Relaxed point defects in BiInS (C2/m)

Each is one defect in a periodic cell, named by the atoms that it adds and removes. Nearby atoms may have rearranged, and its site needn't be the most stable one. Unless it was free, the lattice is the bulk crystal's, which may come from another functional.

One Bi vacancy (Bi15In16S16, charge +1), relaxed in r2SCAN+rVV10:
47
Lattice="3.433 -8.1685 -7.0076 3.433 8.1685 -7.0076 9.0481 0 7.1232" pbc="T T T"
S 5.226 -2.059 -7.932
S 5.231 2.045 -7.949
S 11.517 0.006 -7.82
In 7.793 -1.968 -7.746
In 7.795 1.957 -7.743
S 5.235 -6.269 -7.623
In 14.11 0.003 -7.591
S 5.251 6.293 -7.628
In 5.21 -0.001 -6.367
In 5.274 4.052 -6.352
In 5.289 -4.05 -6.317
In 11.5 -2.021 -6.251
In 11.51 2.033 -6.25
S 7.882 -3.997 -6.191
S 7.86 3.984 -6.194
S 7.805 -0.008 -6.12
Bi 10.009 -6.089 -3.884
Bi 3.833 -4.289 -3.875
Bi 3.772 -0.01 -3.898
Bi 3.798 4.273 -3.916
Bi 10.021 6.094 -3.871
Bi 10.04 -2.032 -3.803
Bi 10.057 2.04 -3.799
Bi 5.959 -6.52 -3.159
Bi 5.946 6.462 -3.179
Bi 5.871 -2.121 -3.053
Bi 5.854 2.126 -3.069
Bi 12.125 -4.113 -3.027
Bi 12.141 -0.009 -2.987
Bi 12.133 4.115 -3.003
S 8.041 -4.161 -0.896
S 8.075 0 -0.885
S 8.05 4.161 -0.884
In 10.648 -4.128 -0.586
In 4.409 -2.025 -0.604
In 4.396 2.026 -0.619
In 10.648 4.131 -0.558
In 10.654 0.005 -0.537
In 8.016 -2.077 0.65
In 8.012 2.075 0.648
S 10.661 -6.144 0.997
S 10.594 -2.086 0.976
S 4.625 0.007 0.972
S 10.587 2.08 1.003
S 10.65 6.164 1.014
In 2.039 0.008 1.102
Bi 8.642 0.009 3.931

One Bi vacancy (Bi15In16S16, charge -1), loosely relaxed in r2SCAN+rVV10:
47
Lattice="3.433 -8.1685 -7.0076 3.433 8.1685 -7.0076 9.0481 0 7.1232" pbc="T T T"
Bi 9.354 -1.551 -10.078
Bi 9.396 1.638 -10.002
S 5.304 -5.976 -8.086
S 5.28 -2.011 -7.883
S 5.294 2.008 -7.885
S 11.741 0 -7.826
In 7.869 -1.972 -7.636
In 7.873 1.994 -7.586
In 14.378 0.006 -7.322
In 5.287 -4.11 -6.386
In 5.267 4.126 -6.419
In 11.479 -2.056 -6.325
In 5.242 -0.003 -6.307
In 11.475 2.041 -6.305
S 7.876 -4.053 -6.131
S 7.853 4.08 -6.091
S 7.814 -0.006 -5.975
Bi 3.877 -4.343 -3.894
Bi 9.976 -2.076 -3.885
Bi 3.818 0.015 -3.859
Bi 9.983 2.055 -3.86
Bi 3.843 4.382 -3.935
Bi 10.054 -6.199 -3.812
Bi 10.098 6.149 -3.753
Bi 5.89 -2.149 -3.054
Bi 12.056 -0.027 -3.064
Bi 5.872 2.205 -3.079
Bi 12.079 -4.075 -3.03
Bi 12.128 4.017 -3
S 1.895 -2.185 -1.123
S 8.061 -0.023 -0.854
S 8.092 4.059 -0.877
S 8.052 -4.067 -0.842
In 4.367 2.02 -0.655
In 10.646 -4.083 -0.556
In 4.39 -2.008 -0.628
In 10.648 -0.015 -0.575
In 10.675 4.049 -0.53
In 1.425 -0.021 0.612
In 8.046 -2.034 0.749
In 8.021 2.025 0.699
S 4.253 0.016 0.903
S 10.639 -2.039 0.997
S 10.611 1.999 1.016
S 10.594 -6.027 1.105
S 10.596 6.031 1.093
Bi 8.759 0.002 4.055

One Bi vacancy (Bi15In16S16, charge -3), relaxed in r2SCAN+rVV10:
47
Lattice="3.433 -8.1685 -7.0076 3.433 8.1685 -7.0076 9.0481 0 7.1232" pbc="T T T"
In 8.611 0.026 -11.96
S 5.18 -5.849 -8.197
S 5.199 5.902 -8.215
S 5.277 -1.913 -8.121
S 5.292 1.947 -8.124
S 11.364 -0.012 -7.952
In 7.875 -1.978 -7.949
In 7.883 2.015 -7.928
In 15.608 0.013 -6.823
In 5.232 -3.965 -6.568
In 5.217 4.014 -6.591
In 5.308 0.019 -6.465
In 11.576 -1.916 -6.363
S 7.82 -3.99 -6.3
S 7.88 0.009 -6.307
In 11.548 1.877 -6.341
S 7.806 4.033 -6.289
Bi 3.821 -4.053 -4.069
Bi 3.771 4.07 -4.103
Bi 9.941 -2.091 -3.979
Bi 3.837 -0.012 -4.013
Bi 9.946 2.068 -3.937
Bi 10.061 -6.25 -3.578
Bi 10.098 6.218 -3.504
Bi 6.059 -5.918 -3.272
Bi 6.028 5.918 -3.307
Bi 5.86 -2.046 -3.075
Bi 5.819 2.068 -3.102
Bi 11.943 -0.026 -3.013
Bi 12.03 -4.021 -2.944
Bi 12.077 3.97 -2.941
S 8.025 -4.046 -0.675
In 4.211 -1.961 -0.716
S 7.939 -0.027 -0.664
In 4.191 2.002 -0.725
S 8.103 4.021 -0.712
In 10.603 -4.076 -0.452
In 10.515 -0.03 -0.53
In 10.67 4.028 -0.436
S 4.201 0.026 0.888
In 7.98 2.032 0.903
In 7.968 -2.055 0.952
S 10.632 -6.077 1.105
S 10.576 -2.013 1.081
S 10.582 1.951 1.09
S 10.663 6.068 1.082
Bi 8.835 0.005 4.252

One Bi vacancy (Bi15In16S16, charge -2, atomic moments summing to 0.6 μB), loosely relaxed in r2SCAN+rVV10:
47
Lattice="3.433 -8.1685 -7.0076 3.433 8.1685 -7.0076 9.0481 0 7.1232" pbc="T T T"
S 5.291 -5.96 -8.021
S 5.28 6 -8.038
S 5.284 -1.973 -7.918
S 5.275 1.996 -7.921
S 11.775 0.002 -7.821
In 7.884 1.988 -7.759
In 7.887 -1.973 -7.72
In 14.434 0.001 -7.264
In 5.282 -4.037 -6.387
In 5.291 4.076 -6.407
In 11.491 -2.048 -6.34
In 5.296 0.015 -6.316
In 11.483 2.033 -6.314
S 7.877 4.034 -6.167
S 7.869 -4.018 -6.137
S 7.869 0.022 -6.076
Bi 3.854 -4.203 -3.913
Bi 9.969 -2.071 -3.906
Bi 3.861 -0.001 -3.864
Bi 9.983 2.067 -3.875
Bi 3.863 4.245 -3.924
Bi 10.03 -6.204 -3.781
Bi 10.094 6.159 -3.72
Bi 5.836 -6.509 -3.236
Bi 5.905 6.432 -3.162
Bi 12.045 -0.022 -3.059
Bi 12.067 -4.074 -3.014
Bi 5.902 -2.135 -3.037
Bi 5.891 2.151 -3.044
Bi 12.133 4.019 -2.98
S 8.111 4.041 -0.85
S 8.063 -4.057 -0.823
S 8.048 -0.023 -0.827
In 4.349 -2.004 -0.637
In 10.635 -0.016 -0.572
In 4.356 2.033 -0.628
In 10.65 -4.067 -0.524
In 10.685 4.033 -0.506
In 8.019 2.021 0.736
In 8.037 -2.037 0.775
In 1.402 0.047 0.797
S 4.223 0.012 0.919
S 10.635 -2.017 1.015
S 10.615 1.98 1.032
S 10.596 -6.007 1.137
S 10.605 6.009 1.123
Bi 8.765 0.016 4.086

One In vacancy (Bi16In15S16, charge -1), relaxed in r2SCAN+rVV10:
47
Lattice="3.433 -8.1685 -7.0076 3.433 8.1685 -7.0076 9.0481 0 7.1232" pbc="T T T"
Bi 6.988 0.005 -10.686
S 5.218 5.996 -7.976
S 5.189 -5.986 -7.947
S 5.272 -1.941 -7.921
S 5.277 1.956 -7.929
S 11.577 -0.008 -7.827
In 7.845 -2.05 -7.718
In 7.848 2.053 -7.727
In 14.197 -0.005 -7.545
In 5.248 -4.065 -6.408
In 5.263 4.09 -6.425
In 11.526 -2.026 -6.251
In 5.332 0.012 -6.284
In 11.519 2.018 -6.257
S 7.868 -4.034 -6.15
S 7.943 0.004 -6.166
S 7.879 4.034 -6.158
Bi 3.786 -3.963 -3.914
Bi 3.805 3.982 -3.924
Bi 10.056 -6.121 -3.814
Bi 10.009 -2.099 -3.828
Bi 3.86 0.011 -3.841
Bi 10.004 2.071 -3.836
Bi 10.046 6.114 -3.827
Bi 5.765 -6.215 -3.315
Bi 5.777 6.233 -3.3
Bi 12.172 -4.094 -2.977
Bi 12.063 -0.013 -3.007
Bi 12.153 4.072 -2.993
Bi 5.886 -2.05 -2.93
Bi 5.884 2.065 -2.907
S 8.128 -4.134 -0.842
S 8.102 0.002 -0.836
S 8.132 4.124 -0.831
In 10.712 -4.097 -0.519
In 4.243 -1.882 -0.536
In 10.667 -0.002 -0.517
In 4.217 1.887 -0.53
In 10.717 4.091 -0.524
In 8.009 -2.062 0.691
In 8.017 2.055 0.705
S 10.685 -6.157 1.048
S 10.604 -2.048 1.027
S 10.613 2.046 1.026
S 10.693 6.149 1.048
S 4.523 0.001 1.069
Bi 8.725 -0.014 3.991

One In vacancy (Bi16In15S16, charge -2, atomic moments summing to 0.6 μB), loosely relaxed in r2SCAN+rVV10:
47
Lattice="3.433 -8.1685 -7.0076 3.433 8.1685 -7.0076 9.0481 0 7.1232" pbc="T T T"
Bi 7.125 0 -10.874
S 5.182 -5.964 -8
S 5.218 5.95 -8.045
S 5.286 -1.974 -7.917
S 5.288 1.976 -7.921
S 11.602 -0.005 -7.841
In 7.866 -2.075 -7.683
In 7.871 2.073 -7.684
In 14.212 -0.001 -7.492
In 5.217 -4.071 -6.399
In 5.226 4.081 -6.42
In 11.495 -2.044 -6.294
In 5.327 0.003 -6.314
In 11.489 2.041 -6.297
S 7.812 -4.075 -6.073
S 7.91 0 -6.132
S 7.819 4.077 -6.074
Bi 3.791 -4.01 -3.903
Bi 3.838 0 -3.876
Bi 10.017 2.072 -3.852
Bi 3.8 4.033 -3.923
Bi 10.101 -6.133 -3.792
Bi 10.03 -2.094 -3.845
Bi 10.083 6.141 -3.802
Bi 5.817 -6.167 -3.208
Bi 5.823 6.173 -3.201
Bi 12.19 -4.081 -2.961
Bi 12.087 -0.005 -3.039
Bi 12.163 4.07 -2.985
Bi 5.851 -2.053 -2.934
Bi 5.836 2.063 -2.929
S 8.118 -4.083 -0.852
S 8.102 0.007 -0.863
S 8.114 4.083 -0.85
In 10.676 -0.001 -0.563
In 10.699 -4.074 -0.524
In 4.227 -1.91 -0.52
In 4.204 1.915 -0.522
In 10.696 4.071 -0.536
In 8.011 -2.03 0.698
In 8.026 2.036 0.707
S 10.633 -6.112 1.044
S 10.609 -2.018 1.014
S 10.626 2.022 1.009
S 10.641 6.106 1.04
S 4.517 0.004 1.058
Bi 8.771 -0.009 4.054

One S vacancy (Bi16In16S15, charge +2), loosely relaxed in r2SCAN+rVV10:
47
Lattice="3.433 -8.1685 -7.0076 3.433 8.1685 -7.0076 9.0481 0 7.1232" pbc="T T T"
Bi 7.188 -0.002 -10.836
S 5.281 -2.062 -7.921
S 11.529 -0.007 -7.854
S 5.307 2.057 -7.93
S 5.39 -6.106 -7.826
In 7.866 -1.961 -7.59
In 7.888 1.928 -7.593
In 14.066 -0.01 -7.539
In 5.147 0.005 -6.403
In 5.249 -4.024 -6.286
In 11.476 -2.054 -6.276
In 11.479 2.043 -6.276
In 5.284 4.038 -6.315
S 7.848 -4 -6.015
S 7.733 -0.014 -5.96
S 7.879 3.97 -6.021
Bi 3.738 -0.015 -3.897
Bi 3.803 4.105 -3.868
Bi 10.043 -6.173 -3.816
Bi 3.806 -4.101 -3.819
Bi 10.067 -2.01 -3.789
Bi 10.042 1.996 -3.805
Bi 10.011 6.191 -3.828
Bi 5.954 -1.959 -3.169
Bi 5.93 1.95 -3.162
Bi 5.903 -6.162 -3.074
Bi 5.895 6.148 -3.062
Bi 12.11 -4.096 -3.015
Bi 12.171 0.01 -2.983
Bi 12.075 4.094 -3.043
S 8.124 0.006 -0.873
S 8.058 -4.077 -0.824
In 4.563 -2.432 -0.768
S 2.038 -2.036 -0.822
In 4.481 2.44 -0.803
S 8.056 4.073 -0.835
In 10.645 -4.076 -0.551
In 10.646 4.071 -0.56
In 10.697 -0.001 -0.527
In 1.319 -0.001 0.495
In 8.053 -2.011 0.714
In 8.06 2.025 0.717
S 10.626 -6.115 1.02
S 10.626 -2.047 1.033
S 10.635 2.052 1.029
S 10.625 6.102 1.02
Bi 8.728 -0.014 4.022

One S vacancy (Bi16In16S15, charge -2), relaxed in r2SCAN+rVV10:
47
Lattice="3.433 -8.1685 -7.0076 3.433 8.1685 -7.0076 9.0481 0 7.1232" pbc="T T T"
Bi 7.538 -0.032 -11.235
S 5.283 -2.005 -8.055
S 5.26 2.018 -8.025
In 7.844 1.979 -7.789
In 7.848 -2.101 -7.741
S 11.497 0.052 -7.74
In 14.098 0.063 -7.409
In 5.152 -4.149 -6.617
In 5.364 4.101 -6.47
In 5.273 -0.016 -6.412
S 7.746 -4.109 -6.177
In 11.433 -2 -6.205
S 7.868 -0.04 -6.219
In 11.396 2.069 -6.139
S 7.869 3.822 -6.088
S 13.999 -1.98 -5.837
S 13.976 2.096 -5.845
Bi 3.766 -4.087 -4.096
Bi 3.839 4.067 -4.016
Bi 3.864 -0.041 -3.926
Bi 9.867 -2.006 -3.805
Bi 9.982 -6.199 -3.743
Bi 10.063 2.107 -3.608
Bi 10.04 6.091 -3.567
Bi 5.912 -2.16 -3.343
Bi 5.919 -6.029 -3.2
Bi 5.893 2.043 -3.098
Bi 5.984 6.031 -3.141
Bi 11.942 -4.034 -2.898
Bi 12.043 -0.072 -2.881
Bi 12.199 4.114 -2.796
S 1.78 2.099 -1.254
S 2.235 -2.028 -0.987
S 8.072 0.122 -0.87
S 7.972 -4.106 -0.724
S 8.125 4.124 -0.742
In 4.424 1.848 -0.571
In 4.88 -2.091 -0.53
In 10.522 -4.001 -0.375
In 10.593 -0.034 -0.396
In 10.713 4.109 -0.34
In 2.437 0.107 0.47
In 7.537 -1.922 0.698
In 7.98 2.07 0.773
S 10.304 -2.001 1.17
S 10.555 2.027 1.162
Bi 8.686 -0.007 4.144

One S vacancy (Bi16In16S15, charge +1, atomic moments summing to 0.6 μB), loosely relaxed in r2SCAN+rVV10:
47
Lattice="3.433 -8.1685 -7.0076 3.433 8.1685 -7.0076 9.0481 0 7.1232" pbc="T T T"
Bi 7.187 -0.023 -10.931
S 5.293 2.034 -7.955
S 5.274 -2.056 -7.94
S 11.521 -0.013 -7.839
In 7.881 1.975 -7.66
In 7.852 -1.99 -7.641
In 14.061 -0.01 -7.505
In 5.201 -0.001 -6.387
In 5.361 4.062 -6.381
In 5.218 -4.055 -6.325
In 11.456 -2.05 -6.259
In 11.447 2.049 -6.278
S 7.835 -4.039 -6.076
S 7.799 -0.009 -6.051
S 7.906 3.965 -6.081
Bi 3.771 -4.095 -3.851
Bi 3.811 -0.045 -3.878
Bi 3.854 4.042 -3.929
Bi 10.024 -6.165 -3.792
Bi 10.039 -2.017 -3.769
Bi 10.024 2.011 -3.794
Bi 9.987 6.161 -3.814
Bi 5.981 1.953 -3.17
Bi 5.872 -6.175 -3.149
Bi 5.906 -2.083 -3.09
Bi 5.885 6.14 -3.109
Bi 12.099 -4.102 -2.979
Bi 12.155 0.007 -2.974
Bi 12.081 4.101 -3.014
S 2.04 -2.066 -0.917
S 8.139 0.032 -0.865
S 1.969 2.014 -0.86
S 8.054 -4.07 -0.818
In 4.495 2.287 -0.758
S 8.055 4.077 -0.813
In 10.634 -4.066 -0.507
In 10.707 0.006 -0.498
In 10.649 4.076 -0.53
In 4.669 -1.899 -0.363
In 1.355 -0.081 0.407
In 8 -1.989 0.698
In 8.056 2.034 0.74
S 10.592 -6.119 1.044
S 10.59 -2.034 1.058
S 10.627 2.059 1.052
S 10.603 6.1 1.052
Bi 8.691 -0.026 4.024

One S vacancy (Bi16In16S15, charge -1, atomic moments summing to 0.6 μB), relaxed in r2SCAN+rVV10:
47
Lattice="3.433 -8.1685 -7.0076 3.433 8.1685 -7.0076 9.0481 0 7.1232" pbc="T T T"
Bi 7.511 -0.023 -11.187
S 5.271 -2.039 -8.02
S 5.273 2.028 -8.01
S 11.506 0.039 -7.76
In 7.845 -2.108 -7.714
In 7.857 1.983 -7.739
In 14.102 0.023 -7.435
In 5.188 -4.139 -6.514
In 5.326 4.101 -6.456
In 5.253 -0.014 -6.432
S 7.77 -4.134 -6.158
In 11.425 -2.005 -6.211
S 7.833 -0.048 -6.175
In 11.431 2.06 -6.173
S 7.86 3.912 -6.095
S 13.999 -2.008 -5.862
S 14.013 2.067 -5.89
Bi 3.811 -4.085 -3.979
Bi 3.834 4.083 -3.989
Bi 3.832 -0.036 -3.944
Bi 9.985 -6.162 -3.753
Bi 9.925 -2.003 -3.78
Bi 10.01 2.071 -3.695
Bi 9.967 6.155 -3.725
Bi 5.922 -2.085 -3.223
Bi 5.949 -6.065 -3.145
Bi 5.862 2.032 -3.081
Bi 5.973 6.044 -3.113
Bi 12.011 -4.043 -2.94
Bi 12.074 -0.02 -2.915
Bi 12.088 4.137 -2.896
S 1.712 2.103 -1.15
S 2.068 -2.055 -1.012
S 8.075 0.053 -0.814
S 8.077 4.111 -0.753
S 8.023 -4.081 -0.746
In 4.368 1.83 -0.578
In 4.708 -2.003 -0.498
In 10.598 -4.053 -0.437
In 10.641 0.004 -0.433
In 10.658 4.119 -0.41
In 2.361 0.061 0.484
In 7.865 -1.985 0.741
In 7.993 2.064 0.783
S 10.477 -2.024 1.123
S 10.575 2.057 1.119
Bi 8.662 -0.015 4.102

One interstitial Bi atom (Bi17In16S16, charge +1), loosely relaxed in r2SCAN+rVV10:
49
Lattice="3.433 -8.1685 -7.0076 3.433 8.1685 -7.0076 9.0481 0 7.1232" pbc="T T T"
Bi 7.305 0.086 -10.739
S 11.442 0.043 -7.993
S 5.181 2.234 -7.962
S 5.219 -6.19 -7.84
S 5.439 -1.991 -7.813
In 14.046 -0.026 -7.666
In 7.757 2.362 -7.724
In 7.969 -2.105 -7.523
In 5.174 -4.087 -6.368
In 11.294 -2.013 -6.437
In 5.185 0.171 -6.423
In 11.527 2.001 -6.377
In 5.122 4.269 -6.38
S 7.787 0.219 -6.294
S 7.736 -4.137 -5.992
S 13.861 -1.972 -6.038
S 7.721 4.242 -6.024
Bi 3.599 -4.091 -3.993
Bi 3.621 0.105 -4.009
Bi 3.551 4.519 -3.985
Bi 9.802 6.196 -4.027
Bi 9.802 -2.232 -3.929
Bi 10.162 -5.834 -3.834
Bi 8.215 0.462 -3.583
Bi 10.953 1.763 -3.617
Bi 5.668 -1.997 -3.188
Bi 5.511 2.337 -3.218
Bi 5.877 -5.896 -3.085
Bi 12.105 4.548 -3.016
Bi 5.932 6.161 -3.011
Bi 12.369 -1.021 -2.926
Bi 12.527 -4.253 -2.766
S 8.184 -4.132 -0.914
S 1.822 -1.862 -0.909
S 8.055 4.056 -0.938
S 8.228 0.037 -0.78
In 4.389 -1.924 -0.628
In 4.355 2.071 -0.637
In 10.604 4.192 -0.637
In 10.782 -4.126 -0.475
In 10.845 -0.153 -0.528
In 8.014 -2.135 0.651
In 8.195 2.135 0.735
In 1.836 0.037 0.794
S 10.77 2.087 0.831
S 10.689 -6.227 0.973
S 4.464 0.085 0.957
S 10.552 -2.129 1.126
Bi 8.588 -0.065 3.873

One interstitial Bi atom (Bi17In16S16, charge +3), loosely relaxed in r2SCAN+rVV10:
49
Lattice="3.433 -8.1685 -7.0076 3.433 8.1685 -7.0076 9.0481 0 7.1232" pbc="T T T"
Bi 6.969 -0.015 -11.094
Bi 9.328 -1.508 -9.975
S 5.312 -2.077 -8.048
S 5.231 2.062 -8.016
S 5.22 6.109 -8.001
S 11.54 0.05 -7.815
In 7.809 1.923 -7.738
In 7.845 -2.044 -7.575
In 14.107 0.007 -7.478
In 5.2 -4.102 -6.468
In 5.168 -0.02 -6.527
In 5.227 4.078 -6.462
In 11.508 2.12 -6.3
S 7.87 4.066 -6.266
In 11.442 -1.91 -6.189
S 7.796 -4.111 -6.097
S 7.714 0.023 -6.047
S 14.017 -2.036 -5.92
Bi 3.503 -0.161 -4.193
Bi 3.677 -4.104 -4.019
Bi 9.961 -6.109 -3.767
Bi 10.18 1.997 -3.793
Bi 4.134 4.08 -3.791
Bi 10.132 6.212 -3.789
Bi 9.975 -2.043 -3.75
Bi 7.534 4.02 -3.46
Bi 5.759 -6.159 -3.216
Bi 5.781 -2.053 -3.194
Bi 12.107 -4.083 -3.032
Bi 5.816 1.458 -3.018
Bi 12.153 -0.086 -2.946
Bi 12.153 4.119 -2.93
S 1.857 2.032 -1.028
S 8.137 -4.045 -0.862
S 8.12 -0.009 -0.831
In 4.362 -1.937 -0.712
S 8.012 4.105 -0.702
In 4.403 1.99 -0.571
In 10.726 -4.053 -0.513
In 10.687 0.03 -0.493
In 10.645 4.106 -0.488
In 1.703 0.005 0.53
In 8.046 -2.051 0.714
In 8.023 1.949 0.807
S 4.266 -0.045 0.99
S 10.652 -6.099 1.069
S 10.646 -2.007 1.102
S 10.6 2.07 1.074
Bi 8.701 0.129 4.089

One interstitial Bi atom (Bi17In16S16, charge -1), loosely relaxed in r2SCAN+rVV10:
49
Lattice="3.433 -8.1685 -7.0076 3.433 8.1685 -7.0076 9.0481 0 7.1232" pbc="T T T"
Bi 7.037 -0.069 -11.008
S 5.295 2.179 -7.971
S 5.436 -2.031 -7.869
S 11.514 0.093 -7.873
S 5.259 5.977 -7.914
S 5.311 -6.188 -7.841
In 7.837 1.941 -7.803
In 14.078 -0.019 -7.49
In 8.025 -2.031 -7.251
S 8.776 4.133 -6.87
In 5.186 0.105 -6.463
In 5.169 -4.087 -6.371
In 11.246 -1.99 -6.37
In 11.518 2.134 -6.297
In 5.05 4.055 -6.161
S 13.848 -2.049 -5.954
S 7.707 0.244 -5.911
S 7.674 -4.151 -5.716
Bi 7.502 4.019 -4.624
Bi 3.586 0.035 -4.094
Bi 3.707 -4.084 -3.92
Bi 10.087 1.968 -3.796
Bi 10.106 6.217 -3.773
Bi 10.029 -6.17 -3.727
Bi 10.038 -2.012 -3.726
Bi 3.559 4.134 -3.626
Bi 5.769 -6.223 -3.287
Bi 5.764 -1.934 -3.293
Bi 12.132 -4.088 -3.066
Bi 5.613 1.972 -2.951
Bi 5.742 6.191 -2.991
Bi 12.219 -0.054 -2.936
Bi 12.086 4.075 -2.921
S 8.327 -4.061 -0.92
S 8.075 -0.05 -0.859
In 4.364 -1.9 -0.827
S 7.995 4.055 -0.849
In 10.843 -4.076 -0.496
In 10.654 0.005 -0.518
In 10.565 4.083 -0.491
In 4.455 2.013 -0.296
In 1.719 -0.13 0.618
In 8.066 -2.101 0.712
In 7.899 1.993 0.696
S 10.669 -6.126 1.059
S 10.666 -2.028 1.061
S 4.276 -0.184 1.06
S 10.489 2.034 1.057
Bi 8.783 0.049 4.113

One interstitial Bi atom (Bi17In16S16, charge -3), loosely relaxed in r2SCAN+rVV10:
49
Lattice="3.433 -8.1685 -7.0076 3.433 8.1685 -7.0076 9.0481 0 7.1232" pbc="T T T"
Bi 7.048 -0.162 -11.024
S 5.285 2.069 -8.095
S 5.444 -2.001 -7.879
S 11.56 0.129 -7.944
In 7.79 1.928 -7.827
In 14.106 -0.009 -7.476
In 8.048 -2.074 -7.302
S 8.709 4.079 -6.795
In 11.185 -1.996 -6.47
In 5.172 -4.086 -6.422
In 5.149 0.128 -6.446
In 11.493 2.117 -6.309
In 4.541 4.115 -6.338
S 13.727 -1.911 -5.858
S 7.683 0.233 -5.926
S 7.649 -4.106 -5.7
Bi 6.981 4.057 -4.767
Bi 3.694 -4.069 -3.956
Bi 3.658 0.091 -3.983
Bi 10.024 -2.021 -3.757
Bi 10.038 2.013 -3.833
Bi 10.058 6.155 -3.808
Bi 10.029 -6.131 -3.747
Bi 5.721 -6.229 -3.323
Bi 5.8 -1.984 -3.294
Bi 12.155 -4.064 -3.076
Bi 3.836 4.094 -3.092
Bi 12.135 -0.005 -2.978
Bi 12.051 4.073 -2.986
Bi 5.925 6.342 -2.965
Bi 5.877 1.815 -2.851
S 1.893 -2.058 -1.115
S 8.32 -4.073 -0.921
S 8.113 -0.066 -0.868
S 2.006 1.997 -0.875
S 8.24 4.052 -0.858
In 4.396 -1.928 -0.812
In 10.847 -4.08 -0.496
In 10.685 0.026 -0.482
In 4.595 1.997 -0.221
In 10.928 4.101 -0.23
In 1.696 -0.134 0.539
In 7.869 2.019 0.637
In 8.064 -2.111 0.71
S 10.658 -6.114 1.076
S 10.663 -2.038 1.059
S 4.232 -0.255 1.121
S 10.401 1.921 1.188
Bi 8.707 0.019 4.049

One interstitial Bi atom (Bi17In16S16, charge +2, atomic moments summing to 0.7 μB), relaxed in r2SCAN+rVV10:
49
Lattice="3.433 -8.1685 -7.0076 3.433 8.1685 -7.0076 9.0481 0 7.1232" pbc="T T T"
Bi 7.265 0.087 -10.876
S 5.302 -2.028 -7.978
S 5.261 2.158 -8.015
S 11.513 0.044 -7.92
In 7.871 -2.118 -7.696
In 7.83 2.25 -7.716
In 14.125 0.041 -7.592
In 5.229 -4.088 -6.465
In 5.17 0.081 -6.492
In 11.518 2.034 -6.351
In 5.161 4.186 -6.43
In 11.476 -1.963 -6.332
S 7.785 0.073 -6.264
S 7.788 -4.064 -6.058
S 7.752 4.176 -6.055
S 14.038 -1.93 -5.97
Bi 3.659 -4.247 -4.085
Bi 3.686 0.152 -4.017
Bi 3.578 4.358 -4.035
Bi 9.949 6.124 -3.856
Bi 10.029 -6.075 -3.804
Bi 10.22 -2.201 -3.772
Bi 10.378 2.102 -3.743
Bi 7.96 0.085 -3.487
Bi 5.606 -2.066 -3.191
Bi 5.671 2.311 -3.178
Bi 5.935 -6.014 -3.115
Bi 5.881 6.153 -3.142
Bi 12.313 -4.255 -2.924
Bi 12.271 -0.116 -2.908
Bi 12.217 4.374 -2.872
S 1.83 -1.951 -0.994
S 1.862 2.019 -0.977
S 8.15 -4.095 -0.887
S 8.113 4.148 -0.876
S 8.144 0.03 -0.701
In 4.402 -1.962 -0.609
In 4.424 2.057 -0.617
In 10.739 -4.091 -0.523
In 10.668 4.175 -0.484
In 10.754 0.003 -0.447
In 1.793 0.04 0.64
In 8.064 -2.15 0.751
In 8.051 2.194 0.757
S 10.657 -6.129 1.043
S 4.403 0.039 0.953
S 10.623 2.116 1.03
S 10.629 -2.073 1.077
Bi 8.652 -0.008 3.923

One interstitial Bi atom (Bi17In16S16, charge -2, atomic moments summing to 0.7 μB), loosely relaxed in r2SCAN+rVV10:
49
Lattice="3.433 -8.1685 -7.0076 3.433 8.1685 -7.0076 9.0481 0 7.1232" pbc="T T T"
Bi 7.028 -0.13 -11.054
S 5.287 2.09 -8.084
S 5.489 -2.013 -7.877
S 11.515 0.127 -7.894
In 7.808 1.947 -7.841
In 14.067 -0.008 -7.487
In 8.075 -2.013 -7.235
S 8.724 4.085 -6.802
In 5.184 0.126 -6.452
In 5.198 -4.087 -6.411
In 11.216 -1.998 -6.419
In 4.608 4.094 -6.378
In 11.495 2.139 -6.284
S 13.765 -1.932 -5.861
S 7.709 0.278 -5.916
S 7.679 -4.11 -5.708
Bi 7.044 4.05 -4.766
Bi 3.704 -4.07 -3.97
Bi 3.649 0.088 -4.03
Bi 10.056 2.027 -3.793
Bi 10.067 6.139 -3.78
Bi 10.018 -6.141 -3.744
Bi 10.017 -2.026 -3.743
Bi 5.734 -6.234 -3.329
Bi 5.785 -1.967 -3.302
Bi 3.773 4.081 -3.263
Bi 12.135 -4.074 -3.076
Bi 12.136 -0.023 -2.968
Bi 5.852 6.31 -2.964
Bi 5.84 1.837 -2.871
Bi 12.071 4.073 -2.947
S 1.871 -2.101 -1.073
S 8.301 -4.064 -0.915
S 8.077 -0.076 -0.864
S 2.011 1.993 -0.866
In 4.391 -1.941 -0.824
S 8.223 4.067 -0.842
In 10.823 -4.069 -0.512
In 10.65 0.014 -0.5
In 4.597 1.983 -0.207
In 10.883 4.089 -0.235
In 1.708 -0.136 0.548
In 7.866 2.015 0.645
In 8.066 -2.108 0.728
S 10.664 -6.109 1.051
S 10.668 -2.035 1.054
S 4.247 -0.26 1.101
S 10.409 1.926 1.166
Bi 8.701 0.018 4.068
